Relaxed structures: amorphous SiO2/HfO2 with an oxide layer of 50% Sr and 50% U

Each slab has the added oxide between SiO2 below and HfO2 above. Learned potentials melted, quenched and relaxed it. DFT then relaxed only its middle, for up to 12 steps.

A slab (Hf24O112Si24Sr4U4), relaxed in r2SCAN:
168
Lattice="10.5 0 0 0 10.5 0 0 0 30" pbc="T T F"
O 6.88 1.986 5.339
O 9.453 3.037 5.328
O 0.9 5.006 5.432
O 8.8 5.603 5.553
O 7.811 8.13 5.574
O 8.746 0.333 5.712
O 3.539 5.602 5.73
O 6.226 5.941 5.832
Si 8.409 1.913 5.914
Si 9.922 4.499 5.948
O 1.839 7.519 5.942
O 4.389 0.881 5.991
O 4.967 3.49 6.037
Si 2.026 5.938 6.196
Si 7.684 6.596 6.175
O 2.057 10.131 6.243
Si 5.539 1.998 6.261
Si 4.941 5.082 6.348
O 10.185 8.838 6.261
Si 8.664 9.329 6.322
Si 1.22 8.806 6.685
Si 3.386 0.126 7.032
O 8.416 2.32 7.486
O 10.035 4.465 7.577
O 3.985 9.291 7.718
O 5.978 1.661 7.807
O 1.813 5.718 7.796
O 7.998 6.759 7.789
O 8.048 9.364 7.842
O 4.933 5.23 7.952
O 3.024 1.074 8.276
O 1.264 8.725 8.307
O 1.68 3.224 8.374
Si 0.859 4.606 8.491
O 5.887 7.891 8.501
Si 7.259 2.281 8.601
Si 7.469 8.053 8.641
Si 4.512 8.521 9.019
Si 2.804 2.37 9.166
O 6.713 3.697 9.222
Si 5.239 4.415 9.311
O 4.088 3.29 9.408
O 10.193 0.127 9.515
O 3.555 7.38 9.61
Si 0.627 9.291 9.676
O 7.788 1.3 9.776
O 0.676 4.918 10.082
O 7.709 7.955 10.201
O 4.863 9.589 10.214
O 10.277 8.102 10.386
Si 9.077 0.729 10.582
O 2.405 1.721 10.589
O 5.105 5.464 10.559
O 1.761 9.668 10.773
Si 3.998 6.593 10.968
Si 8.894 8.339 11.203
O 8.742 9.919 11.53
Si 2.276 0.464 11.566
O 9.643 1.882 11.55
Si 1.319 5.067 11.578
O 2.68 5.921 11.568
Si 4.834 9.364 11.827
O 4.824 2.6 11.9
O 4.543 7.746 12.008
O 1.702 3.656 12.262
O 3.608 10.399 12.345
O 0.287 5.832 12.549
O 8.708 7.371 12.469
O 1.439 1.027 12.843
O 5.974 9.951 12.756
O 7.242 2.003 12.874
O 8.505 4.607 13.16
Si 9.332 6.032 13.208
Si 1.721 2.554 13.442
U 5.192 1.836 13.451
U 9.03 2.353 13.589
O 8.992 0.624 14.35
O 3.105 2.394 14.262
O 0.436 2.838 14.381
O 5.735 3.825 14.6
O 9.214 6.417 14.753
Sr 7.117 9.279 14.816
O 5.37 1.007 15.103
O 6.315 6.686 15.144
U 7.294 4.955 15.343
O 8.17 3.178 15.42
Sr 2.735 10.319 15.665
O 3.453 5.716 16.099
O 4.644 8.733 16.073
Sr 4.205 3.294 16.569
U 4.697 6.948 16.81
Sr 9.93 7.319 16.808
O 8.371 5.3 17.005
O 1.7 8.666 17.05
O 7.995 8.778 16.972
O 5.836 5.226 17.232
O 2.789 1.464 17.291
O 5.761 7.596 18.576
O 8.712 0.215 18.837
O 3.352 3.739 18.847
O 3.288 6.849 18.757
Hf 7.498 8.921 18.822
O 6.121 0.089 18.922
O 6.075 3.274 18.885
O 8.596 3.339 18.857
O 0.849 3.606 18.927
Hf 7.48 5.053 18.895
O 0.664 6.867 18.949
Hf 2.06 1.907 19.019
O 8.332 6.969 18.974
Hf 1.882 8.603 18.981
O 1.095 0.038 19.056
Hf 7.449 1.723 19.382
Hf 2.083 5.262 19.423
O 3.588 9.008 20.048
O 3.647 1.632 20.253
Hf 10.042 0.036 20.421
Hf 4.731 3.547 20.363
Hf 9.951 3.476 20.447
Hf 4.744 7.099 20.355
O 6.033 5.394 20.506
Hf 9.764 7.005 20.477
O 8.826 8.844 20.495
Hf 4.872 10.493 20.475
O 8.768 5.163 20.583
O 3.539 5.335 20.805
O 0.842 1.825 20.883
O 8.813 1.751 20.853
O 0.803 8.683 20.855
O 6.017 8.721 20.926
O 6.089 1.784 20.959
O 0.784 5.247 20.957
O 4.917 0.024 22.559
O 10.166 0.021 22.555
O 4.916 3.521 22.559
O 10.165 3.517 22.551
O 4.916 7.021 22.558
O 10.164 7.02 22.551
O 2.196 0.02 22.75
O 2.196 3.523 22.746
O 7.446 0.026 22.753
O 7.445 3.524 22.753
O 2.195 7.021 22.751
O 7.445 7.025 22.758
Hf 1.081 1.771 23.032
Hf 6.33 1.774 23.042
Hf 1.083 5.27 23.033
Hf 6.333 5.274 23.043
Hf 1.083 8.771 23.035
Hf 6.334 8.775 23.041
Hf 3.669 0.021 24.142
Hf 8.92 0.023 24.142
Hf 3.667 3.521 24.142
Hf 8.921 3.521 24.14
Hf 3.669 7.02 24.143
Hf 8.923 7.021 24.143
O 4.966 1.771 24.519
O 10.218 1.772 24.511
O 4.967 5.272 24.517
O 10.219 5.269 24.508
O 4.967 8.771 24.515
O 10.219 8.766 24.511
O 2.524 1.774 24.558
O 7.775 1.775 24.567
O 2.524 5.271 24.563
O 7.777 5.272 24.569
O 2.524 8.772 24.564
O 7.777 8.777 24.568

A slab (Hf24O112Si24Sr4U4), relaxed in r2SCAN:
168
Lattice="10.5 0 0 0 10.5 0 0 0 30" pbc="T T F"
O 8.882 0.385 5.108
O 0.942 1.291 5.202
O 3.593 0.827 5.335
O 0.524 9.231 5.331
O 6.196 0.616 5.421
O 0.556 6.672 5.563
Si 10.387 0.167 5.688
O 2.601 3.229 5.844
Si 2.325 1.642 5.944
O 7.774 2.646 5.901
Si 7.65 1.052 5.954
O 9.667 4.363 6.06
O 2.803 8.039 6.067
Si 1.197 8.036 6.184
Si 4.857 0.524 6.319
O 7.023 5.058 6.324
O 5.389 7.23 6.25
Si 0.125 5.529 6.629
Si 8.195 3.984 6.68
O 4.294 5.002 6.655
Si 5.708 5.776 6.912
Si 4.173 8.086 6.928
O 4.696 9.592 7.02
Si 2.924 4.26 7.059
O 10.269 0.291 7.299
O 1.544 5.079 7.289
O 7.701 0.554 7.506
O 2.305 1.253 7.548
O 4.858 1.587 7.577
O 9.619 6.216 7.723
O 0.794 8.129 7.781
O 8.791 8.791 8.203
Si 8.999 10.402 8.209
O 8.339 3.732 8.277
O 3.883 7.493 8.422
Si 3.509 1.893 8.454
O 3.242 3.494 8.464
O 5.988 5.991 8.5
Si 9.894 7.629 8.459
Si 5.06 6.94 9.414
O 9.267 0.516 9.617
Si 7.96 3.254 9.824
O 3.299 1.344 9.976
O 10.165 7.684 10.095
O 6.037 7.928 10.205
O 7.062 4.514 10.346
Sr 0.677 1.321 10.376
O 7.173 1.91 10.381
O 4.833 3.278 10.38
O 4.498 5.832 10.436
O 9.421 3.247 10.595
Si 5.526 4.643 10.832
Si 4.033 2.183 11.233
O 1.916 8.037 11.402
Si 0.317 8.377 11.453
O 0.858 4.649 11.611
O 6.821 9.856 11.629
Si 6.726 0.976 11.675
Si 6.037 8.416 11.781
O 0.223 9.953 11.771
O 5.109 1.237 11.931
Si 9.946 3.956 11.977
O 4.428 8.576 12.049
O 2.956 2.851 12.201
O 5.56 4.752 12.443
Si 3.063 7.869 12.535
O 8.669 4.798 12.559
O 3.181 6.271 12.759
O 10.152 7.682 12.814
O 6.67 7.44 12.911
O 7.443 1.482 13.04
Hf 2.255 4.607 13.055
O 10.333 2.867 13.152
U 7.026 4.984 13.845
O 2.64 8.633 13.926
O 0.595 5.52 14.032
Sr 10.371 0.285 14.078
Si 10.199 6.891 14.219
O 5.378 10.244 14.313
O 6.018 3.451 14.477
O 8.677 6.478 14.707
O 2.037 3.394 14.85
U 6.443 1.172 15.044
Hf 0.019 3.757 15.081
O 8.464 3.991 15.19
Sr 7.125 8.364 15.241
O 8.196 0.236 15.251
O 3.292 5.625 15.28
O 2.243 0.407 15.498
O 0.178 7.761 15.484
U 3.454 9.39 15.744
O 6.5 5.802 15.812
O 4.652 7.892 15.792
O 10.341 1.976 15.927
Hf 2.948 2.35 16.371
O 4.51 1.07 16.526
O 7.013 2.169 16.642
O 10.382 5.151 16.598
Hf 8.354 5.433 16.77
U 4.239 5.829 16.807
O 6.166 9.861 16.805
O 4.288 3.713 16.917
O 2.226 8.265 17.001
Hf 8.937 1.903 17.304
Hf 0.659 7.022 17.4
O 8.886 7.119 17.71
Si 5.205 0.118 17.848
O 2.25 5.775 17.953
O 8.854 0.156 18.051
O 2.161 2.197 18.068
O 8.325 3.938 18.074
O 3.874 9.673 18.109
O 5.302 5.886 18.281
Sr 5.82 3.273 18.916
O 5.8 0.952 19.008
O 10.135 2.275 18.973
O 0.499 8.298 19.102
O 0.047 5.837 19.451
Hf 2.38 9.242 19.704
Hf 9.117 7.404 19.767
Hf 9.278 0.489 19.936
Hf 9.435 4.026 19.925
Hf 1.864 2.053 20.02
O 3.482 3.93 20.006
Hf 2.135 5.431 19.983
O 3.127 7.388 20.085
O 0.795 0.264 20.181
O 3.298 0.537 20.157
O 7.976 5.702 20.174
O 8.183 9.168 20.242
O 8.025 2.241 20.285
O 0.916 3.809 20.554
O 5.371 2.251 21.382
O 5.354 5.704 21.379
O 5.356 9.185 21.363
O 8.874 7.385 21.847
O 8.779 0.444 21.927
Hf 4.4 0.468 21.899
O 8.84 4.004 21.862
O 2.879 5.67 21.946
Hf 4.36 7.457 21.906
O 2.85 9.184 21.859
O 2.882 2.239 21.957
Hf 4.386 3.961 21.974
Hf 7.314 2.203 22.222
Hf 7.313 5.706 22.221
Hf 7.313 9.204 22.225
O 6.423 0.453 22.847
O 6.425 3.954 22.84
O 6.423 7.453 22.849
O 0.399 2.194 22.878
O 0.398 5.699 22.881
O 0.397 9.197 22.89
Hf 9.835 0.451 23.594
Hf 9.837 3.952 23.582
Hf 9.835 7.452 23.59
O 3.476 0.45 23.768
Hf 2.149 2.199 23.815
O 3.478 3.953 23.766
Hf 2.15 5.7 23.817
O 3.48 7.452 23.778
Hf 2.15 9.197 23.82
O 8.621 2.201 23.941
O 8.619 5.696 23.937
O 8.619 9.197 23.947
O 1.11 0.452 24.663
O 1.11 3.947 24.654
O 1.109 7.446 24.662

A slab (Hf24O112Si24Sr4U4), relaxed in r2SCAN:
168
Lattice="10.5 0 0 0 10.5 0 0 0 30" pbc="T T F"
O 8.595 2.858 5.27
O 0.786 3.398 5.446
O 10.207 0.818 5.534
O 5.875 2.416 5.591
O 2.65 5.409 5.609
O 3.262 2.797 5.745
O 3.583 8.041 5.818
O 1.741 9.798 5.81
Si 10.053 2.413 5.872
O 4.184 0.282 6.03
Si 2.167 3.931 6.149
Si 7.246 3.088 6.171
O 9.866 8.601 6.228
Si 4.482 1.883 6.275
Si 0.245 10.005 6.344
O 5.073 6.066 6.382
Si 3.532 6.531 6.422
O 7.477 7.368 6.42
Si 3.209 9.513 6.406
O 7.181 4.684 6.454
Si 6.567 6.095 6.957
Si 8.673 8.107 7.252
O 10.048 2.59 7.482
O 7.49 2.323 7.58
O 2.063 4.099 7.784
O 4.572 2.184 7.865
O 2.935 6.519 7.943
O 0.291 10.341 7.935
O 3.147 9.309 8.008
O 8.343 9.506 8.047
Si 8.811 2.454 8.502
O 8.938 7.068 8.521
O 6.499 6.269 8.578
Si 2.335 5.307 8.855
Si 9.527 10.202 8.944
Si 4.101 2.854 9.296
O 8.946 1.138 9.415
O 8.903 3.746 9.473
O 3.669 4.448 9.47
Si 7.658 6.81 9.542
Si 3.517 9.18 9.557
O 2.82 1.948 9.767
O 4.903 10.082 9.863
O 1.317 5.677 10.021
O 4.334 7.818 10.112
O 7.078 8.198 10.174
O 10.055 9.519 10.287
O 5.291 2.639 10.412
O 2.217 9.337 10.467
Si 5.606 8.759 10.557
O 7.878 5.735 10.716
Si 8.724 4.368 10.939
Si 2.23 2.057 11.282
Si 0.863 9.8 11.266
O 1.108 0.914 11.489
O 1.512 3.483 11.478
Si 1.167 5.059 11.559
O 10.01 4.958 11.791
Si 5.089 2.492 12.038
O 8.297 3.209 12.011
O 5.75 9.097 12.145
O 3.52 2.015 12.287
O 0.46 9.076 12.596
O 5.255 4.003 12.72
O 1.77 5.859 12.749
O 6.031 1.543 12.892
O 5.416 6.656 12.99
Si 5.396 8.204 13.47
Sr 7.75 10.424 13.46
Si 5.841 5.219 13.624
O 7.506 5.077 13.764
U 9.161 3.763 13.899
O 3.875 8.607 14.032
Sr 1.259 7.649 14.144
O 0.182 2.312 14.404
O 6.463 8.587 14.57
O 8.082 2.481 14.831
O 1.985 10.122 14.95
O 5.293 5.074 15.122
Sr 5.624 2.658 15.191
Si 3.525 9.732 15.197
O 9.613 10.416 15.249
O 4.571 0.448 15.411
O 10.01 4.769 15.375
O 9.695 7.452 15.713
U 0.468 0.89 15.959
Sr 5.82 7.036 16.472
O 3.726 8.943 16.655
O 1.829 1.798 16.876
U 9.783 6.2 17.081
O 6.316 1.652 17.324
O 7.798 5.641 17.265
Hf 5.282 10.487 17.334
O 1.313 6.764 17.434
O 6.672 9.112 17.403
O 0.956 9.57 17.356
O 3.519 0.334 18.58
O 10.461 4.965 18.617
U 2.244 8.82 18.564
O 3.478 7.071 18.717
O 8.909 7.463 18.75
O 10.47 2.012 18.811
O 8.262 3.521 18.922
O 8.418 0.224 18.968
O 5.678 3.765 19.019
O 6.19 7.062 19.044
O 2.669 3.726 19.064
Hf 1.939 1.796 19.159
Hf 7.136 1.903 19.244
Hf 7.13 5.183 19.246
O 5.955 0.05 19.308
Hf 1.932 5.623 19.265
Hf 7.422 8.927 19.285
O 1.245 10.304 19.802
O 1.112 7.572 19.916
Hf 9.839 3.572 20.331
Hf 9.852 0.435 20.411
O 3.545 8.911 20.439
Hf 4.753 7.152 20.489
Hf 4.501 0.225 20.612
Hf 4.397 3.715 20.554
O 8.608 5.379 20.638
Hf 9.781 7.029 20.573
O 3.385 1.885 20.701
O 3.43 5.544 20.716
O 9.086 8.964 20.758
O 5.911 1.967 20.945
O 8.627 1.983 20.866
O 0.712 5.287 20.95
O 0.794 2.082 21.012
O 5.936 5.392 20.996
O 6.135 8.777 20.999
O 4.884 0.17 22.629
O 10.135 0.175 22.623
O 4.88 3.673 22.627
O 10.129 3.675 22.624
O 4.883 7.173 22.63
O 10.132 7.167 22.627
O 2.16 0.168 22.825
O 7.412 0.17 22.816
O 2.158 3.67 22.83
O 7.408 3.67 22.817
O 2.16 7.163 22.828
O 7.409 7.17 22.818
Hf 1.045 1.919 23.111
Hf 6.294 1.919 23.108
Hf 1.044 5.416 23.117
Hf 6.293 5.419 23.107
Hf 1.047 8.917 23.11
Hf 6.293 8.92 23.111
Hf 3.631 0.167 24.215
Hf 8.881 0.17 24.206
Hf 3.632 3.667 24.216
Hf 8.878 3.669 24.208
Hf 3.631 7.166 24.217
Hf 8.879 7.168 24.209
O 2.483 1.918 24.641
O 4.924 1.918 24.581
O 7.731 1.919 24.634
O 10.172 1.921 24.579
O 2.485 5.416 24.648
O 4.927 5.419 24.584
O 7.732 5.42 24.632
O 10.173 5.418 24.588
O 2.482 8.915 24.64
O 4.925 8.921 24.587
O 7.732 8.92 24.635
O 10.173 8.922 24.577

A slab (Hf24O112Si24Sr4U4), relaxed in r2SCAN:
168
Lattice="10.5 0 0 0 10.5 0 0 0 30" pbc="T T F"
O 2.804 2.815 5.377
O 8.186 3.61 5.359
O 5.684 2.677 5.525
O 4.209 0.537 5.588
O 9.304 6.249 5.615
O 7.726 0.898 5.743
O 0.268 4.088 5.698
O 0.856 7.983 5.8
Si 4.201 2.12 5.95
Si 7.235 2.443 6.033
Si 9.264 4.665 6.032
O 8.827 8.846 6.042
O 6.186 9.282 6.021
O 3.549 8.567 6.108
Si 1.425 3.113 6.269
Si 9.853 7.605 6.351
Si 4.667 9.713 6.409
Si 7.643 9.903 6.434
O 0.707 1.694 6.663
Si 2.077 8.446 6.784
O 1.689 9.894 7.388
O 4.124 2.274 7.556
O 8.797 4.752 7.587
O 7.365 2.613 7.655
O 1.978 3.761 7.654
Si 0.971 0.713 7.946
O 2.145 7.383 8.016
O 10.065 7.369 7.978
O 4.688 10.034 7.998
O 7.71 10.076 8.045
Si 2.926 2.761 8.523
Si 7.881 3.848 8.573
O 10.11 0.345 8.709
O 6.622 4.95 8.868
O 5.802 7.677 8.862
O 1.993 1.491 8.953
Si 0.854 7.152 8.981
Si 8.771 10.209 9.239
Si 5.009 9.07 9.281
Si 6.343 6.342 9.66
O 9.07 8.762 9.849
O 3.434 3.395 9.88
O 0.58 5.827 9.929
O 8.372 3.37 10.02
O 3.595 8.826 9.959
O 1.074 8.319 10.071
O 7.802 6.612 10.362
O 5.845 9.837 10.45
O 8.135 0.516 10.501
O 5.32 6.284 10.93
Si 8.646 7.795 11.037
Si 2.384 8.599 10.969
Si 7.083 10.172 11.393
Si 0.168 5.756 11.521
Si 8.172 3.81 11.57
O 1.96 9.89 11.85
O 9.495 4.672 11.919
O 9.864 7.157 11.879
O 6.77 4.49 11.972
O 2.767 7.42 11.976
O 7.727 8.763 11.987
Sr 3.016 3.295 12.116
Si 5.705 5.685 12.384
O 1.334 5.335 12.545
O 8.274 2.559 12.58
O 6.776 0.409 12.785
O 4.366 5.154 13.161
O 3.763 0.506 13.284
Si 2.365 10.123 13.397
O 6.383 6.613 13.537
Si 7.337 1.735 13.616
Hf 2.472 6.733 13.803
O 1.345 0.631 14.107
O 5.987 2.381 14.152
O 2.617 8.794 14.294
O 0.634 7.104 14.543
Sr 7.268 8.815 14.49
O 3.448 2.842 14.629
Sr 9.617 5.035 14.731
O 8.307 1.238 14.784
O 9.743 9.462 14.793
U 4.456 1.147 15.148
O 2.03 5.048 15.222
Hf 10.226 0.909 15.259
O 0.397 2.916 15.292
O 4.046 6.788 15.315
O 7.12 4.578 15.372
U 5.508 5.46 15.437
Si 10.124 8.02 15.436
O 5.13 9.87 15.429
O 8.741 7.201 15.523
U 2.141 3.469 16.275
O 2.603 1.642 16.624
O 4.167 4.342 16.708
O 5.319 1.508 16.887
O 0.321 8.308 16.895
Sr 3.085 8.438 16.998
O 10.402 0.864 17.155
O 0.09 5.136 17.159
O 5.904 6.041 17.373
O 0.795 3.145 18.649
O 3.378 6.45 18.574
O 3.611 10.34 18.635
O 3.426 3.184 18.733
Hf 4.778 4.93 18.708
O 8.671 6.677 18.701
Hf 9.918 8.443 18.694
O 8.662 10.12 18.723
Hf 4.716 1.568 18.819
O 8.78 3.073 18.783
O 5.974 3.223 18.762
Hf 10.099 1.318 19.048
U 10.053 4.945 18.951
O 0.672 6.968 19.322
O 0.755 9.762 19.323
O 6.287 1.164 20.067
O 6.354 8.432 20.069
Hf 7.362 3.109 20.184
O 6.32 5.166 20.171
Hf 2.173 3.14 20.297
Hf 2.39 6.554 20.277
Hf 7.419 6.81 20.302
Hf 7.48 10.056 20.325
Hf 2.444 10.251 20.259
O 1.098 1.424 20.442
O 1.056 4.85 20.506
O 8.772 1.39 20.746
O 3.626 1.48 20.733
O 3.624 4.887 20.711
O 8.853 4.869 20.688
O 3.162 8.395 20.749
O 8.9 8.399 20.753
O 2.404 3.151 22.397
O 7.655 3.159 22.4
O 2.41 6.657 22.396
O 7.658 6.655 22.402
O 2.408 10.162 22.401
O 7.659 10.155 22.401
O 4.933 3.154 22.594
O 10.183 3.156 22.597
O 4.936 6.657 22.598
O 10.186 6.655 22.59
O 4.938 10.156 22.592
O 10.185 10.155 22.599
Hf 3.819 1.404 22.885
Hf 9.071 1.405 22.885
Hf 3.822 4.905 22.88
Hf 9.069 4.906 22.885
Hf 3.823 8.407 22.882
Hf 9.072 8.405 22.885
Hf 1.157 3.154 23.984
Hf 6.404 3.154 23.985
Hf 1.157 6.654 23.98
Hf 6.408 6.655 23.988
Hf 1.157 10.155 23.986
Hf 6.406 10.155 23.984
O 0.009 1.406 24.412
O 2.45 1.407 24.36
O 5.257 1.405 24.411
O 7.699 1.408 24.356
O 0.01 4.908 24.41
O 2.452 4.904 24.35
O 5.259 4.905 24.409
O 7.701 4.907 24.36
O 0.011 8.402 24.411
O 2.451 8.407 24.352
O 5.26 8.409 24.413
O 7.702 8.405 24.358

A slab (Hf24O112Si24Sr4U4), relaxed in r2SCAN:
168
Lattice="10.5 0 0 0 10.5 0 0 0 30" pbc="T T F"
O 7.322 1.73 5.338
O 6.641 9.567 5.418
O 9.236 10.458 5.447
O 7.495 7.1 5.604
O 0.609 8.67 5.563
O 7.77 4.581 5.656
O 1.306 0.767 5.806
Si 7.697 0.242 5.89
O 10.034 6.24 5.869
O 4.83 7.526 6.006
O 2.22 6.694 6.063
Si 6.352 8.117 6.15
Si 0.179 10.134 6.101
Si 7.357 3.101 6.245
Si 8.454 5.959 6.246
O 3.028 2.708 6.277
O 4.219 4.967 6.366
Si 0.727 7.261 6.364
Si 3.73 6.478 6.63
O 5.844 3.1 6.862
Si 1.938 1.7 6.979
Si 4.263 3.494 7.033
O 8.655 2.882 7.173
O 7.672 0.173 7.524
O 6.643 8.289 7.733
O 0.143 10.117 7.731
O 0.671 2.4 7.779
O 8.443 6.073 7.879
O 0.541 7.594 7.964
O 2.887 0.908 8.065
O 3.634 6.554 8.228
Si 9.725 2.888 8.361
Si 7.491 9.409 8.533
O 3.903 3.24 8.625
Si 0.024 8.908 8.812
O 10.012 4.357 8.995
O 8.926 8.864 9.024
Si 8.977 5.552 9.303
O 9.405 1.886 9.642
Si 2.832 0.979 9.709
Si 3.866 6.289 9.801
O 6.712 9.669 9.944
O 5.478 6.206 10.008
O 7.745 4.88 10.105
O 0.839 9.119 10.146
O 3.442 10.044 10.084
O 1.373 1.435 10.192
Si 4.101 3.463 10.186
O 9.581 6.703 10.255
O 3.306 4.871 10.441
O 3.198 7.466 10.649
O 3.683 2.005 10.699
O 5.612 3.636 10.733
Si 6.34 5.109 10.822
Si 10.455 1.72 10.91
Si 3.541 8.932 11.226
Si 6.684 9.276 11.559
O 10.287 3.108 11.735
O 7.683 7.905 11.745
Si 0.649 9.397 11.734
Si 9.132 7.115 11.79
O 10.383 0.35 11.856
O 5.032 8.904 11.87
O 10.243 8.201 12.348
O 2.242 9.261 12.266
O 6.457 5.379 12.367
O 9.323 5.658 12.53
O 7.047 10.475 12.517
Si 9.882 4.159 12.976
Sr 6.697 2.274 13.151
O 8.832 3.301 13.895
Si 5.905 5.727 13.883
O 4.549 6.564 13.928
O 0.625 4.28 13.976
O 5.525 4.201 14.428
O 7.22 6.403 14.552
Sr 3.491 8.591 14.619
O 3.193 0.663 14.708
Sr 2.775 4.963 14.863
O 0.291 1.082 15.299
O 1.737 7.008 15.439
Hf 10.261 2.932 15.538
O 6.651 2.016 15.605
Sr 8.295 0.185 16.204
O 1.662 3.07 16.172
O 6.918 8.464 16.243
U 2.313 1.055 16.332
U 8.035 7.007 16.458
U 5.787 3.514 16.559
O 2.198 9.44 16.572
O 6.935 5.07 16.758
O 4.25 2.193 16.902
O 4.293 4.972 16.857
O 9.478 5.794 16.878
O 9.635 8.634 16.854
O 9.158 2.333 17.031
Hf 1.117 7.838 17.027
O 2.328 1.035 18.31
O 2.441 6.983 18.353
O 7.991 0.212 18.645
O 7.974 7.228 18.637
O 5.235 7.017 18.74
O 5.43 3.652 18.811
O 10.47 0.24 18.895
O 5.202 0.467 18.865
O 0.089 3.832 18.916
O 8.093 3.833 18.931
O 2.857 3.873 18.904
U 3.951 5.576 18.933
O 0.042 7.351 18.917
Hf 9.22 2.052 19.102
Hf 4.071 2.019 19.18
Hf 9.28 5.476 19.234
Hf 9.244 9.081 19.161
O 2.431 9.126 20.218
Hf 6.522 0.195 20.301
Hf 1.386 0.293 20.369
Hf 1.395 3.773 20.419
Hf 6.728 3.77 20.444
Hf 6.522 7.346 20.387
Hf 1.46 7.429 20.403
O 7.75 1.948 20.524
O 7.795 8.978 20.512
O 2.563 1.979 20.609
O 7.794 5.627 20.631
O 2.578 5.674 20.589
O 0.009 2.083 20.806
O 0.035 5.531 20.843
O 5.254 5.491 20.784
O 5.258 2.119 20.868
O 5.352 8.98 20.88
O 10.463 9.043 20.856
O 1.159 0.292 22.51
O 6.408 0.292 22.5
O 1.158 3.79 22.507
O 6.406 3.795 22.5
O 1.16 7.295 22.506
O 6.407 7.291 22.498
O 3.88 0.295 22.693
O 9.133 0.292 22.7
O 3.877 3.792 22.692
O 9.132 3.794 22.7
O 3.881 7.293 22.7
O 9.13 7.296 22.694
Hf 4.997 2.045 22.979
Hf 10.249 2.044 22.992
Hf 4.994 5.542 22.981
Hf 10.245 5.546 22.985
Hf 4.997 9.045 22.979
Hf 10.249 9.043 22.991
Hf 2.415 0.292 24.091
Hf 7.661 0.291 24.086
Hf 2.411 3.791 24.09
Hf 7.658 3.792 24.086
Hf 2.411 7.293 24.09
Hf 7.658 7.292 24.085
O 1.116 2.044 24.467
O 3.56 2.043 24.509
O 6.365 2.045 24.453
O 8.806 2.043 24.512
O 1.113 5.547 24.458
O 3.555 5.539 24.51
O 6.361 5.543 24.457
O 8.803 5.545 24.509
O 1.119 9.042 24.465
O 3.561 9.046 24.509
O 6.365 9.044 24.454
O 8.807 9.041 24.513
